Relaxed crystal structures

PrNiP (P63/mmc), relaxed in r2SCAN:
{"group": "P6_3/mmc", "cell": {"a": 3.963, "c": 16.433}, "sites": [["Pr", "2a", 0, 0, 0], ["Pr", "2b", 0, 0, 0.25], ["Ni", "4f", "1/3", "2/3", 0.1239], ["P", "4f", "1/3", "2/3", 0.6255]]}

SmZnGe (P63/mmc), relaxed in r2SCAN:
{"group": "P6_3/mmc", "cell": {"a": 4.224, "c": 16.352}, "sites": [["Sm", "2a", 0, 0, 0], ["Sm", "2b", 0, 0, 0.25], ["Zn", "4f", "1/3", "2/3", 0.1426], ["Ge", "4f", "1/3", "2/3", 0.6161]]}

PrNiAs (P63/mmc), relaxed in r2SCAN:
{"group": "P6_3/mmc", "cell": {"a": 4.109, "c": 16.405}, "sites": [["Pr", "2a", 0, 0, 0], ["Pr", "2b", 0, 0, 0.25], ["Ni", "4f", "1/3", "2/3", 0.1259], ["As", "4f", "1/3", "2/3", 0.6244]]}

ScZnGe (P63/mmc), relaxed in r2SCAN:
{"group": "P6_3/mmc", "cell": {"a": 4.107, "c": 14.538}, "sites": [["Sc", "2a", 0, 0, 0], ["Sc", "2b", 0, 0, 0.25], ["Zn", "4f", "1/3", "2/3", 0.1533], ["Ge", "4f", "1/3", "2/3", 0.6108]]}

TmZnGe (P63/mmc), relaxed in r2SCAN:
{"group": "P6_3/mmc", "cell": {"a": 4.162, "c": 15.445}, "sites": [["Tm", "2a", 0, 0, 0], ["Tm", "2b", 0, 0, 0.25], ["Zn", "4f", "1/3", "2/3", 0.1506], ["Ge", "4f", "1/3", "2/3", 0.6129]]}

CaZnSi (P63/mmc), relaxed in r2SCAN:
{"group": "P6_3/mmc", "cell": {"a": 4.159, "c": 17.074}, "sites": [["Ca", "2a", 0, 0, 0], ["Ca", "2b", 0, 0, 0.25], ["Zn", "4f", "1/3", "2/3", 0.1252], ["Si", "4f", "1/3", "2/3", 0.623]]}
